Relaxed surfaces of SnO2 (P42/mnm)

Miller indices refer to the conventional cell with roughly a = 4.7 Å, c = 3.2 Å. A slab's termination, or an adsorbate's site, needn't be the most stable one. Unless it was free, the lattice is the bulk crystal's, which may come from another functional.

A (110) slab with NH3 added as an adsorbate (H3NO24Sn12), relaxed in r2SCAN with the first 22 atoms held:
40
Lattice="6.4014 0 0 0 6.7317 0 0 0 23.6248" pbc="T T F"
O 0 0 5.883
O 3.201 0 5.883
O 1.6 2.119 7.031
O 4.801 2.119 7.031
O 1.6 4.613 7.031
O 4.801 4.613 7.031
Sn 1.6 0 7.052
Sn 4.801 0 7.052
Sn 0 3.366 7.267
Sn 3.201 3.366 7.267
O 0 0 8.505
O 3.201 0 8.505
O 0 3.366 9.26
O 3.201 3.366 9.26
Sn 0 0 10.562
Sn 3.201 0 10.562
O 1.6 1.336 10.562
O 4.801 1.336 10.562
Sn 1.6 3.366 10.562
Sn 4.801 3.366 10.562
O 1.6 5.396 10.562
O 4.801 5.396 10.562
O 3.201 3.321 11.826
O 0 3.346 11.894
O 6.4 0.042 12.635
O 3.199 0.068 12.614
Sn 3.199 3.336 13.794
Sn 6.398 3.39 13.944
O 1.65 4.629 13.94
O 4.747 4.629 13.939
Sn 1.612 6.726 14.041
Sn 4.786 6.727 14.042
O 1.608 2.107 14.146
O 4.789 2.106 14.145
O -0.001 6.587 15.257
O 3.199 6.687 15.255
H 0.006 4.961 16.034
N 6.396 3.914 16.108
H 0.81 3.586 16.612
H 5.568 3.605 16.603
